Relaxed structures from a DFT study of the etch step (*O)2(*S)SiF + H2O(g) → (*O)2SiF(OH) + *SH (H2O breaking the Si-S back bond; S in place of one of the site's O neighbours) on α-cristobalite SiO2(101) with 4.9 single silanols per nm²

They can include metastable forms, forms that only their symmetry keeps from distorting, and reference structures, such as a clean host or a free molecule. Many lattices were held, and may come from another functional. Learned potentials proposed many of the starting structures, and made any amorphous part.

A slab (1 F, 17 H, 63 O, 1 S and 32 Si atoms), relaxed in r2SCAN+rVV10 with the first 40 atoms held:
114
Lattice="12.8567 0 0 -2.0524 12.6918 0 0 0 22.5" pbc="T T F"
H 7.08 2.814 6
H 3.353 5.987 6
H -0.375 9.16 6
H 8.755 12.333 6
H 1.73 0.184 6.474
H 10.859 3.357 6.474
H 7.132 6.53 6.474
H 3.405 9.703 6.474
O 5.86 1.102 7.332
O 2.133 4.275 7.332
O 11.262 7.448 7.332
O 7.535 10.621 7.332
Si 6.589 2.542 7.355
Si 2.862 5.715 7.355
Si -0.866 8.888 7.355
Si 8.264 12.061 7.355
Si 2.254 0.295 7.843
O 9.267 0.518 7.774
Si 11.383 3.467 7.843
O 5.539 3.691 7.774
Si 7.656 6.64 7.843
O 1.812 6.864 7.774
Si 3.929 9.813 7.843
O 10.941 10.037 7.774
O 0 2.816 7.898
O 9.129 5.989 7.898
O 5.402 9.162 7.898
O 1.675 12.335 7.898
Si 5.232 0.017 8.345
O 2.383 1.84 8.29
Si 1.505 3.19 8.345
O 11.512 5.013 8.29
Si 10.634 6.363 8.345
O 7.785 8.186 8.29
Si 6.907 9.536 8.345
O 4.058 11.358 8.29
O 7.806 2.577 8.414
O 4.078 5.75 8.414
O 0.351 8.923 8.414
O 9.481 12.096 8.414
Si 9.108 1.72 8.846
Si 1.642 8.057 8.849
Si 10.772 11.24 8.849
O 10.412 2.668 8.853
Si 5.375 4.892 8.852
O 6.677 5.848 8.862
O 2.95 9.013 8.872
O -0.769 12.181 8.866
O 1.617 3.908 9.78
O 10.725 7.048 9.798
O 5.264 0.54 9.89
O 6.905 10.131 9.86
O 5.192 4.298 10.345
O 1.383 7.417 10.309
O 10.467 10.731 10.348
O 8.964 1.161 10.362
O 0.358 2.113 11.13
Si 1.01 3.587 11.225
O 9.01 5.655 11.176
Si 10.045 6.891 11.243
O 1.682 11.555 11.249
Si 4.575 0.248 11.325
O 5.474 8.489 11.335
Si 6.318 9.875 11.343
O -0.125 4.665 11.587
O 9.214 8.212 11.592
O 3.624 1.511 11.664
O 9.81 3.271 11.737
Si 9.632 1.66 11.755
Si 1.888 7.556 11.836
Si 11.035 10.91 11.848
O 5.387 11.131 11.778
Si 5.746 4.466 11.859
O -0.432 10.107 11.909
O 11.046 0.929 12.016
O 7.249 3.886 12
O 3.39 6.982 11.952
Si 8.762 4.427 12.196
O -1.523 12.452 12.23
Si 12.616 1.17 12.298
O 2.191 3.647 12.328
O 5.795 6.025 12.284
O 1.896 9.103 12.27
Si 1.076 10.485 12.316
O 11.187 6.671 12.361
Si 4.903 7.367 12.366
O 7.45 9.849 12.486
O 5.628 0.115 12.571
Si 3.439 2.705 12.744
Si -0.385 5.774 12.737
O 4.776 3.606 12.833
O 0.919 6.725 12.832
Si 8.869 9.174 12.845
O 9.991 10.331 12.929
Si 4.592 11.652 13.077
S 8.384 1.246 13.399
F 3.661 10.375 13.479
O -0.036 1.903 13.743
O 8.976 4.883 13.735
O 1.066 11.165 13.802
O 5.011 7.894 13.899
H 9.312 0.49 13.999
H 0.869 1.874 14.098
O -0.764 5.032 14.135
H 9.887 4.973 14.053
H 4.461 8.665 14.08
O 2.992 2.065 14.18
H -0.474 4.114 14.225
O 8.85 8.42 14.27
H 3.381 1.215 14.412
H 8.274 7.659 14.388
H 1.701 10.792 14.417
O 5.289 11.795 14.549
H 5.075 11.068 15.142

A slab (1 F, 17 H, 63 O, 1 S and 32 Si atoms), relaxed in r2SCAN+rVV10 with the first 40 atoms held:
114
Lattice="12.8567 0 0 -2.0524 12.6918 0 0 0 22.5" pbc="T T F"
H 7.08 2.814 6
H 3.353 5.987 6
H -0.375 9.16 6
H 8.755 12.333 6
H 1.73 0.184 6.474
H 10.859 3.357 6.474
H 7.132 6.53 6.474
H 3.405 9.703 6.474
O 5.86 1.102 7.332
O 2.133 4.275 7.332
O 11.262 7.448 7.332
O 7.535 10.621 7.332
Si 6.589 2.542 7.355
Si 2.862 5.715 7.355
Si -0.866 8.888 7.355
Si 8.264 12.061 7.355
Si 2.254 0.295 7.843
O 9.267 0.518 7.774
Si 11.383 3.467 7.843
O 5.539 3.691 7.774
Si 7.656 6.64 7.843
O 1.812 6.864 7.774
Si 3.929 9.813 7.843
O 10.941 10.037 7.774
O 0 2.816 7.898
O 9.129 5.989 7.898
O 5.402 9.162 7.898
O 1.675 12.335 7.898
Si 5.232 0.017 8.345
O 2.383 1.84 8.29
Si 1.505 3.19 8.345
O 11.512 5.013 8.29
Si 10.634 6.363 8.345
O 7.785 8.186 8.29
Si 6.907 9.536 8.345
O 4.058 11.358 8.29
O 7.806 2.577 8.414
O 4.078 5.75 8.414
O 0.351 8.923 8.414
O 9.481 12.096 8.414
Si 10.774 11.236 8.848
Si 9.102 1.715 8.856
O 10.409 2.668 8.868
Si 5.379 4.892 8.852
O 6.679 5.85 8.864
Si 1.65 8.063 8.856
O 2.953 9.023 8.866
O -0.773 12.186 8.868
O 5.219 0.617 9.847
O 1.586 3.896 9.792
O 10.699 7.047 9.802
O 6.914 10.177 9.829
O 5.22 4.288 10.344
O 10.502 10.661 10.329
O 8.911 1.143 10.375
O 1.471 7.479 10.352
O 0.356 2.127 11.196
O 9.19 5.436 11.174
Si 10.031 6.813 11.243
Si 4.56 0.394 11.301
Si 0.987 3.613 11.255
O 5.515 8.508 11.293
Si 6.292 9.922 11.291
O 1.734 11.672 11.365
O -0.12 4.734 11.612
O 9.042 8.032 11.596
O 5.266 11.133 11.646
O 3.587 1.63 11.653
Si 9.6 1.455 11.812
Si 11.091 10.815 11.828
O 11.074 0.816 11.892
Si 5.76 4.5 11.859
Si 1.971 7.669 11.885
O -0.335 10.078 11.886
O 9.73 3.045 12.061
O 7.244 3.891 12.065
O 3.446 7.048 12.091
O 5.854 6.069 12.216
O -1.525 12.37 12.203
Si 12.613 1.09 12.285
Si 8.777 4.336 12.289
O 2.069 9.231 12.285
O 5.749 0.409 12.412
O 2.153 3.71 12.371
O 11.192 6.758 12.367
Si 4.986 7.423 12.389
O 7.464 9.975 12.399
Si 1.133 10.548 12.383
Si -0.354 5.884 12.734
Si 3.423 2.793 12.78
O 4.756 3.704 12.846
O 0.93 6.859 12.83
Si 8.787 9.122 12.767
Si 4.967 12.198 12.808
O 10.052 10.124 12.861
S 8.602 0.657 13.512
O -0.103 1.751 13.768
O 9.008 4.954 13.778
O 5.14 8.018 13.886
O 0.971 11.089 13.885
H 9.924 4.935 14.097
F 4.513 11.411 14.133
H 0.784 1.704 14.156
O 3.032 2.158 14.219
O -0.74 5.178 14.154
H 6.035 8.163 14.216
O 8.444 8.383 14.173
H -0.331 4.325 14.341
H 8.816 7.506 14.323
H 1.585 11.668 14.366
H 3.649 1.537 14.645
H 3.379 12.455 15.223
O 4.549 0.115 15.421
H 2.34 12.629 16.354

A slab (1 F, 17 H, 63 O, 1 S and 32 Si atoms), relaxed in r2SCAN+rVV10 with the first 40 atoms held:
114
Lattice="12.8567 0 0 -2.0524 12.6918 0 0 0 22.5" pbc="T T F"
H 7.08 2.814 6
H 3.353 5.987 6
H -0.375 9.16 6
H 8.755 12.333 6
H 1.73 0.184 6.474
H 10.859 3.357 6.474
H 7.132 6.53 6.474
H 3.405 9.703 6.474
O 5.86 1.102 7.332
O 2.133 4.275 7.332
O 11.262 7.448 7.332
O 7.535 10.621 7.332
Si 6.589 2.542 7.355
Si 2.862 5.715 7.355
Si -0.866 8.888 7.355
Si 8.264 12.061 7.355
Si 2.254 0.295 7.843
O 9.267 0.518 7.774
Si 11.383 3.467 7.843
O 5.539 3.691 7.774
Si 7.656 6.64 7.843
O 1.812 6.864 7.774
Si 3.929 9.813 7.843
O 10.941 10.037 7.774
O 0 2.816 7.898
O 9.129 5.989 7.898
O 5.402 9.162 7.898
O 1.675 12.335 7.898
Si 5.232 0.017 8.345
O 2.383 1.84 8.29
Si 1.505 3.19 8.345
O 11.512 5.013 8.29
Si 10.634 6.363 8.345
O 7.785 8.186 8.29
Si 6.907 9.536 8.345
O 4.058 11.358 8.29
O 7.806 2.577 8.414
O 4.078 5.75 8.414
O 0.351 8.923 8.414
O 9.481 12.096 8.414
Si 9.101 1.714 8.857
O 10.407 2.667 8.868
Si 5.379 4.892 8.851
O 6.679 5.851 8.863
Si 1.65 8.063 8.851
O 2.952 9.022 8.866
Si 10.779 11.237 8.85
O -0.774 12.192 8.866
O 5.212 0.65 9.83
O 1.57 3.894 9.794
O 10.684 7.04 9.807
O 6.909 10.18 9.828
O 5.226 4.287 10.343
O 1.464 7.464 10.339
O 10.563 10.66 10.342
O 8.903 1.132 10.371
O 0.279 2.179 11.22
O 9.177 5.457 11.22
Si 4.526 0.421 11.271
Si 0.962 3.642 11.259
Si 10.021 6.834 11.257
O 5.517 8.509 11.294
Si 6.279 9.933 11.289
O 1.699 11.694 11.277
O 3.551 1.653 11.627
O -0.114 4.796 11.61
O 9.044 8.067 11.601
O 5.242 11.135 11.635
Si 9.572 1.445 11.817
O 11.04 0.798 11.922
Si 5.758 4.501 11.859
Si 1.983 7.676 11.86
Si -1.75 10.857 11.855
O 9.714 3.036 12.046
O -0.315 10.146 12.03
O 7.238 3.888 12.094
O 3.448 7.037 12.07
O 5.855 6.069 12.217
O 2.115 9.249 12.203
O -1.527 12.42 12.202
Si 12.575 1.119 12.307
Si 8.776 4.33 12.312
O 5.715 0.419 12.377
O 2.133 3.722 12.368
O 11.187 6.797 12.378
Si 4.984 7.422 12.383
O 7.449 9.998 12.397
Si 1.205 10.578 12.357
Si -0.349 5.936 12.741
Si 3.4 2.799 12.777
O 4.755 3.695 12.842
O 0.931 6.918 12.834
Si 8.781 9.162 12.767
Si 4.903 12.186 12.804
O 10.041 10.171 12.861
S 8.542 0.656 13.512
O -0.145 1.758 13.796
O 9.01 4.895 13.818
O 5.111 8.015 13.882
O 1.302 11.168 13.861
H 9.928 4.894 14.129
F 4.414 11.389 14.098
H 0.717 1.652 14.224
O 3.055 2.17 14.221
O -0.73 5.239 14.165
H 5.997 8.166 14.234
O 8.432 8.444 14.182
H 2.154 11.112 14.305
H -0.237 4.453 14.425
H 8.921 7.654 14.432
H 6.022 2.411 14.603
H 3.836 1.921 14.759
O 5.543 1.943 15.3
H 6.118 1.213 15.55

A slab (1 F, 17 H, 63 O, 1 S and 32 Si atoms), relaxed in r2SCAN+rVV10 with the first 40 atoms held:
114
Lattice="12.8567 0 0 -2.0524 12.6918 0 0 0 22.5" pbc="T T F"
H 7.08 2.814 6
H 3.353 5.987 6
H -0.375 9.16 6
H 8.755 12.333 6
H 1.73 0.184 6.474
H 10.859 3.357 6.474
H 7.132 6.53 6.474
H 3.405 9.703 6.474
O 5.86 1.102 7.332
O 2.133 4.275 7.332
O 11.262 7.448 7.332
O 7.535 10.621 7.332
Si 6.589 2.542 7.355
Si 2.862 5.715 7.355
Si -0.866 8.888 7.355
Si 8.264 12.061 7.355
Si 2.254 0.295 7.843
O 9.267 0.518 7.774
Si 11.383 3.467 7.843
O 5.539 3.691 7.774
Si 7.656 6.64 7.843
O 1.812 6.864 7.774
Si 3.929 9.813 7.843
O 10.941 10.037 7.774
O 0 2.816 7.898
O 9.129 5.989 7.898
O 5.402 9.162 7.898
O 1.675 12.335 7.898
Si 5.232 0.017 8.345
O 2.383 1.84 8.29
Si 1.505 3.19 8.345
O 11.512 5.013 8.29
Si 10.634 6.363 8.345
O 7.785 8.186 8.29
Si 6.907 9.536 8.345
O 4.058 11.358 8.29
O 7.806 2.577 8.414
O 4.078 5.75 8.414
O 0.351 8.923 8.414
O 9.481 12.096 8.414
Si 1.643 8.062 8.848
Si 10.78 11.238 8.847
Si 9.101 1.716 8.859
O 10.409 2.667 8.868
Si 5.377 4.892 8.859
O 6.681 5.848 8.863
O 2.953 9.015 8.869
O -0.773 12.193 8.866
O 5.252 0.633 9.836
O 1.587 3.894 9.793
O 10.698 7.047 9.802
O 6.912 10.129 9.853
O 1.374 7.477 10.326
O 10.569 10.669 10.343
O 8.906 1.148 10.38
O 5.213 4.313 10.36
O 0.312 2.137 11.176
Si 0.978 3.608 11.25
O 9.198 5.425 11.172
Si 10.042 6.801 11.245
O 1.739 11.624 11.223
Si 4.564 0.353 11.264
Si 6.31 9.88 11.33
O 5.545 8.466 11.393
O 3.561 1.564 11.618
O -0.116 4.734 11.616
O 9.056 8.022 11.609
O 5.288 11.1 11.666
Si 9.57 1.449 11.831
Si 1.957 7.617 11.829
Si -1.729 10.858 11.849
O 11.047 0.811 11.917
Si 5.73 4.491 11.891
O 3.418 6.951 11.871
O -0.294 10.143 12.011
O 9.701 3.038 12.098
O 7.228 3.903 12.072
O 2.105 9.179 12.242
O -1.519 12.415 12.225
Si 12.584 1.119 12.29
Si 8.76 4.343 12.298
O 5.792 6.039 12.334
Si 1.238 10.536 12.326
O 5.715 0.337 12.407
O 2.147 3.668 12.365
O 11.205 6.756 12.364
Si 4.882 7.382 12.422
O 7.494 9.95 12.433
Si 3.404 2.722 12.746
Si -0.349 5.877 12.744
O 4.741 3.621 12.836
O 0.941 6.847 12.832
Si 8.843 9.123 12.77
Si 4.939 12.149 12.833
O 10.075 10.16 12.854
S 8.554 0.651 13.524
O -0.131 1.804 13.762
O 8.983 4.999 13.774
O 1.403 11.22 13.796
O 4.696 7.941 13.9
H 0.758 1.765 14.147
H 9.891 4.971 14.113
F 4.514 11.328 14.137
O 2.986 2.037 14.166
O -0.74 5.174 14.161
O 8.662 8.4 14.221
H -0.355 4.309 14.345
H 8.714 7.436 14.251
H 3.411 1.203 14.396
H 2.041 10.807 14.386
H 5.347 8.423 14.475
H 7.22 9.081 15.199
H 6.163 10.206 15.327
O 6.311 9.268 15.491

A slab (1 F, 17 H, 63 O, 1 S and 32 Si atoms), relaxed in r2SCAN+rVV10 with the first 40 atoms held:
114
Lattice="12.8567 0 0 -2.0524 12.6918 0 0 0 22.5" pbc="T T F"
H 7.08 2.814 6
H 3.353 5.987 6
H -0.375 9.16 6
H 8.755 12.333 6
H 1.73 0.184 6.474
H 10.859 3.357 6.474
H 7.132 6.53 6.474
H 3.405 9.703 6.474
O 5.86 1.102 7.332
O 2.133 4.275 7.332
O 11.262 7.448 7.332
O 7.535 10.621 7.332
Si 6.589 2.542 7.355
Si 2.862 5.715 7.355
Si -0.866 8.888 7.355
Si 8.264 12.061 7.355
Si 2.254 0.295 7.843
O 9.267 0.518 7.774
Si 11.383 3.467 7.843
O 5.539 3.691 7.774
Si 7.656 6.64 7.843
O 1.812 6.864 7.774
Si 3.929 9.813 7.843
O 10.941 10.037 7.774
O 0 2.816 7.898
O 9.129 5.989 7.898
O 5.402 9.162 7.898
O 1.675 12.335 7.898
Si 5.232 0.017 8.345
O 2.383 1.84 8.29
Si 1.505 3.19 8.345
O 11.512 5.013 8.29
Si 10.634 6.363 8.345
O 7.785 8.186 8.29
Si 6.907 9.536 8.345
O 4.058 11.358 8.29
O 7.806 2.577 8.414
O 4.078 5.75 8.414
O 0.351 8.923 8.414
O 9.481 12.096 8.414
O 10.415 2.654 8.848
Si 10.772 11.241 8.849
Si 9.102 1.715 8.857
Si 5.374 4.891 8.853
O 6.678 5.843 8.862
Si 1.645 8.057 8.852
O 2.952 9.016 8.872
O -0.769 12.181 8.865
O 1.638 3.939 9.764
O 10.716 7.062 9.794
O 6.896 10.141 9.846
O 5.266 0.543 9.886
O 5.177 4.292 10.345
O 1.422 7.424 10.323
O 10.459 10.743 10.349
O 8.953 1.187 10.398
O 0.468 2.121 11.12
Si 1.071 3.613 11.224
O 8.948 5.75 11.18
Si 10.035 6.944 11.244
O 1.671 11.539 11.228
Si 4.577 0.222 11.314
O 5.591 8.336 11.268
Si 6.281 9.802 11.296
O 9.833 3.363 11.608
O -0.083 4.663 11.604
O 9.251 8.29 11.605
O 3.615 1.468 11.669
Si 9.704 1.752 11.729
O 5.159 10.905 11.682
O 11.114 1.002 11.917
O 7.272 3.869 11.946
Si 5.752 4.417 11.855
Si 1.899 7.581 11.86
O -0.461 10.096 11.916
Si 11.019 10.925 11.851
O 3.406 7.035 12.031
Si 8.765 4.473 12.144
O -1.498 12.462 12.221
Si -0.183 1.195 12.272
O 2.272 3.68 12.308
O 5.764 5.947 12.349
O 11.181 6.658 12.344
O 1.88 9.13 12.284
Si 1.043 10.5 12.314
Si 4.953 7.336 12.384
O 7.412 9.924 12.433
O 5.66 0.065 12.538
Si 3.458 2.668 12.743
Si -0.381 5.782 12.736
O 4.841 3.498 12.834
O 0.913 6.746 12.835
Si 8.821 9.249 12.838
O 9.958 10.392 12.94
Si 4.505 11.494 13.029
H 7.649 1.995 13.394
S 8.858 1.466 13.649
O -0.016 1.93 13.719
O 8.965 4.846 13.701
F 3.555 10.366 13.655
O 1.023 11.23 13.776
O 5.182 7.931 13.877
H 9.862 4.989 14.036
H 0.879 1.902 14.099
O -0.765 5.048 14.134
O 2.976 2.032 14.168
H -0.483 4.128 14.231
H 4.656 8.688 14.156
H 6.17 12.321 14.222
H 3.261 1.127 14.345
O 8.719 8.49 14.254
O 5.439 11.681 14.311
H 1.632 10.863 14.422
H 7.879 8.079 14.483

A slab (1 F, 17 H, 63 O, 1 S and 32 Si atoms), relaxed in r2SCAN+rVV10 with the first 40 atoms held:
114
Lattice="12.8567 0 0 -2.0524 12.6918 0 0 0 22.5" pbc="T T F"
H 7.08 2.814 6
H 3.353 5.987 6
H -0.375 9.16 6
H 8.755 12.333 6
H 1.73 0.184 6.474
H 10.859 3.357 6.474
H 7.132 6.53 6.474
H 3.405 9.703 6.474
O 5.86 1.102 7.332
O 2.133 4.275 7.332
O 11.262 7.448 7.332
O 7.535 10.621 7.332
Si 6.589 2.542 7.355
Si 2.862 5.715 7.355
Si -0.866 8.888 7.355
Si 8.264 12.061 7.355
Si 2.254 0.295 7.843
O 9.267 0.518 7.774
Si 11.383 3.467 7.843
O 5.539 3.691 7.774
Si 7.656 6.64 7.843
O 1.812 6.864 7.774
Si 3.929 9.813 7.843
O 10.941 10.037 7.774
O 0 2.816 7.898
O 9.129 5.989 7.898
O 5.402 9.162 7.898
O 1.675 12.335 7.898
Si 5.232 0.017 8.345
O 2.383 1.84 8.29
Si 1.505 3.19 8.345
O 11.512 5.013 8.29
Si 10.634 6.363 8.345
O 7.785 8.186 8.29
Si 6.907 9.536 8.345
O 4.058 11.358 8.29
O 7.806 2.577 8.414
O 4.078 5.75 8.414
O 0.351 8.923 8.414
O 9.481 12.096 8.414
Si 5.376 4.892 8.849
Si 9.106 1.719 8.851
O 10.413 2.666 8.853
O 6.677 5.848 8.861
Si 1.649 8.055 8.856
O 2.948 9.021 8.869
Si 10.769 11.241 8.854
O -0.77 12.179 8.867
O 1.601 3.905 9.782
O 10.735 7.055 9.794
O 6.901 10.16 9.842
O 5.245 0.556 9.882
O 5.191 4.284 10.335
O 1.472 7.392 10.324
O 8.949 1.185 10.377
O 10.439 10.752 10.359
O 0.306 2.15 11.161
Si 0.971 3.621 11.225
O 8.966 5.699 11.152
Si 10.013 6.924 11.216
Si 4.534 0.309 11.314
O 5.43 8.549 11.309
Si 6.262 9.94 11.305
O 1.599 11.641 11.26
O 9.18 8.255 11.528
O 3.61 1.598 11.629
O -0.156 4.724 11.557
O 9.77 3.319 11.731
O 5.331 11.206 11.694
Si 9.577 1.708 11.781
Si 5.719 4.512 11.85
Si 1.88 7.613 11.878
Si 10.963 10.938 11.876
O 7.222 3.94 12.042
O -0.497 10.163 11.96
O 10.988 0.983 12.071
Si 8.736 4.483 12.192
O 5.775 6.083 12.199
O 3.382 7.11 12.183
O 1.805 9.17 12.21
Si 12.558 1.216 12.337
O 2.144 3.698 12.337
Si 1.017 10.557 12.328
O -1.617 12.479 12.274
O 11.133 6.717 12.365
Si 4.939 7.453 12.41
O 7.396 9.934 12.45
O 5.592 0.176 12.554
Si 3.408 2.766 12.734
Si -0.424 5.821 12.716
O 4.731 3.688 12.838
O 0.87 6.778 12.831
Si 8.775 9.183 12.784
O 9.922 10.31 12.945
Si 4.517 11.657 13.011
F 3.56 10.413 13.347
S 8.335 1.343 13.44
O 9.019 4.992 13.711
O -0.066 1.956 13.774
O 1.03 11.209 13.825
O 5.209 8.014 13.911
H 9.231 0.524 14.007
H 9.935 4.914 14.024
H 0.844 1.922 14.115
O -0.819 5.057 14.101
O 8.491 8.31 14.125
O 2.974 2.094 14.159
H -0.485 4.154 14.208
H 8.912 7.448 14.222
H 6.132 7.999 14.199
H 3.364 1.239 14.371
H 1.732 10.874 14.389
O 5.262 11.74 14.459
H 5.098 10.939 14.971

A slab (1 F, 17 H, 63 O, 1 S and 32 Si atoms), relaxed in r2SCAN+rVV10 with the first 40 atoms held:
114
Lattice="12.8567 0 0 -2.0524 12.6918 0 0 0 22.5" pbc="T T F"
H 7.08 2.814 6
H 3.353 5.987 6
H -0.375 9.16 6
H 8.755 12.333 6
H 1.73 0.184 6.474
H 10.859 3.357 6.474
H 7.132 6.53 6.474
H 3.405 9.703 6.474
O 5.86 1.102 7.332
O 2.133 4.275 7.332
O 11.262 7.448 7.332
O 7.535 10.621 7.332
Si 6.589 2.542 7.355
Si 2.862 5.715 7.355
Si -0.866 8.888 7.355
Si 8.264 12.061 7.355
Si 2.254 0.295 7.843
O 9.267 0.518 7.774
Si 11.383 3.467 7.843
O 5.539 3.691 7.774
Si 7.656 6.64 7.843
O 1.812 6.864 7.774
Si 3.929 9.813 7.843
O 10.941 10.037 7.774
O 0 2.816 7.898
O 9.129 5.989 7.898
O 5.402 9.162 7.898
O 1.675 12.335 7.898
Si 5.232 0.017 8.345
O 2.383 1.84 8.29
Si 1.505 3.19 8.345
O 11.512 5.013 8.29
Si 10.634 6.363 8.345
O 7.785 8.186 8.29
Si 6.907 9.536 8.345
O 4.058 11.358 8.29
O 7.806 2.577 8.414
O 4.078 5.75 8.414
O 0.351 8.923 8.414
O 9.481 12.096 8.414
Si 9.102 1.716 8.857
O 10.415 2.656 8.852
Si 5.374 4.891 8.854
O 6.68 5.841 8.86
Si 1.648 8.058 8.856
O 2.952 9.017 8.87
Si 10.77 11.239 8.85
O -0.771 12.18 8.867
O 1.622 3.917 9.776
O 10.75 7.075 9.784
O 6.875 10.164 9.835
O 5.268 0.545 9.884
O 5.183 4.296 10.348
O 1.45 7.431 10.335
O 10.44 10.734 10.347
O 8.945 1.201 10.403
O 9.006 5.716 11.137
O 0.42 2.119 11.157
Si 1.06 3.599 11.239
Si 10.056 6.935 11.22
O 5.707 8.254 11.221
Si 4.614 0.218 11.328
Si 6.264 9.774 11.275
O 1.698 11.541 11.261
O -0.077 4.671 11.622
O 9.223 8.255 11.568
O 3.638 1.453 11.695
Si 9.677 1.747 11.748
O 9.885 3.353 11.658
O 5.05 10.759 11.686
Si 11.009 10.902 11.85
O 7.3 3.891 11.917
Si 5.77 4.409 11.857
Si 1.938 7.603 11.872
O -0.458 10.098 11.884
O 11.072 0.98 11.984
O 3.45 7.077 12.046
Si 8.792 4.467 12.136
O -1.54 12.44 12.235
Si 12.64 1.176 12.302
O 2.268 3.654 12.315
O 11.201 6.702 12.34
O 1.885 9.144 12.299
Si 1.035 10.505 12.331
O 5.775 5.926 12.382
Si 5.006 7.342 12.379
O 7.417 9.976 12.388
O 5.734 0.065 12.516
Si -0.361 5.815 12.729
Si 3.473 2.662 12.753
O 4.855 3.491 12.83
O 0.95 6.749 12.837
Si 8.784 9.224 12.781
O 9.961 10.323 12.938
Si 4.484 11.433 13.041
S 8.558 1.543 13.551
O 9.044 4.933 13.674
O -0.034 1.889 13.76
O 5.133 8.074 13.816
F 3.427 10.495 13.759
O 0.919 11.207 13.8
H 9.967 4.927 13.976
H 0.868 1.861 14.122
O -0.79 5.105 14.135
O 8.452 8.405 14.142
H 6.245 12.226 14.103
O 2.987 2.052 14.19
H 6.015 8.213 14.183
O 5.537 11.575 14.236
H 9.698 1.69 14.25
H -0.409 4.235 14.307
H 8.916 7.581 14.324
H 3.32 1.174 14.412
H 1.632 10.964 14.399

A slab (1 F, 17 H, 63 O, 1 S and 32 Si atoms), relaxed in r2SCAN+rVV10 with the first 40 atoms held:
114
Lattice="12.8567 0 0 -2.0524 12.6918 0 0 0 22.5" pbc="T T F"
H 7.08 2.814 6
H 3.353 5.987 6
H -0.375 9.16 6
H 8.755 12.333 6
H 1.73 0.184 6.474
H 10.859 3.357 6.474
H 7.132 6.53 6.474
H 3.405 9.703 6.474
O 5.86 1.102 7.332
O 2.133 4.275 7.332
O 11.262 7.448 7.332
O 7.535 10.621 7.332
Si 6.589 2.542 7.355
Si 2.862 5.715 7.355
Si -0.866 8.888 7.355
Si 8.264 12.061 7.355
Si 2.254 0.294 7.843
O 9.266 0.518 7.774
Si 11.383 3.467 7.843
O 5.539 3.691 7.774
Si 7.656 6.64 7.843
O 1.812 6.864 7.774
Si 3.929 9.813 7.843
O 10.942 10.037 7.774
O 0 2.816 7.898
O 9.129 5.989 7.898
O 5.402 9.162 7.898
O 1.675 12.335 7.898
Si 5.232 0.017 8.345
O 2.383 1.84 8.29
Si 1.505 3.19 8.345
O 11.512 5.013 8.29
Si 10.634 6.363 8.345
O 7.785 8.186 8.29
Si 6.907 9.536 8.345
O 4.058 11.358 8.29
O 7.806 2.577 8.414
O 4.078 5.75 8.414
O 0.351 8.923 8.414
O 9.48 12.096 8.414
O 10.415 2.655 8.85
Si 10.77 11.24 8.85
Si 9.103 1.715 8.857
Si 5.375 4.892 8.853
O 6.679 5.843 8.861
Si 1.647 8.057 8.855
O 2.951 9.018 8.871
O -0.77 12.18 8.868
O 1.629 3.934 9.768
O 10.737 7.069 9.789
O 6.881 10.168 9.834
O 5.251 0.548 9.885
O 5.195 4.293 10.348
O 1.45 7.417 10.327
O 10.442 10.736 10.346
O 8.957 1.187 10.4
O 0.466 2.12 11.145
Si 1.067 3.614 11.23
O 8.981 5.729 11.154
Si 10.046 6.938 11.228
O 5.663 8.307 11.235
Si 4.602 0.248 11.338
Si 6.266 9.809 11.281
O 1.699 11.564 11.311
O 9.858 3.351 11.62
O -0.087 4.668 11.61
O 9.228 8.267 11.58
O 3.637 1.492 11.702
Si 9.705 1.742 11.735
O 5.088 10.841 11.686
Si 11.024 10.905 11.843
O 11.113 0.993 11.942
Si 5.776 4.43 11.856
Si 1.934 7.59 11.865
O -0.449 10.091 11.869
O 7.295 3.878 11.96
O 3.445 7.055 12.047
Si 8.793 4.468 12.139
O -1.51 12.441 12.222
Si -0.181 1.181 12.289
O 2.272 3.696 12.309
O 5.797 5.957 12.347
O 11.192 6.693 12.343
O 1.895 9.136 12.273
Si 1.038 10.491 12.346
Si 4.995 7.357 12.379
O 7.419 9.984 12.397
O 5.735 0.127 12.519
Si -0.368 5.805 12.726
Si 3.47 2.705 12.757
O 4.857 3.527 12.841
O 0.94 6.746 12.83
Si 8.793 9.244 12.789
O 9.972 10.34 12.935
Si 4.486 11.49 13.034
H 7.581 1.866 13.32
S 8.822 1.462 13.64
O -0.002 1.898 13.742
O 9.052 4.898 13.681
F 3.414 10.528 13.696
O 5.111 8.058 13.831
O 0.885 11.13 13.837
H 9.966 4.858 14
H 0.895 1.865 14.114
O -0.784 5.085 14.13
O 2.979 2.122 14.202
H 5.99 8.201 14.201
O 8.459 8.444 14.159
H 6.236 12.236 14.162
H -0.421 4.204 14.286
O 5.482 11.631 14.276
H 9.017 7.71 14.431
H 1.619 10.928 14.425
H 3.398 1.316 14.519
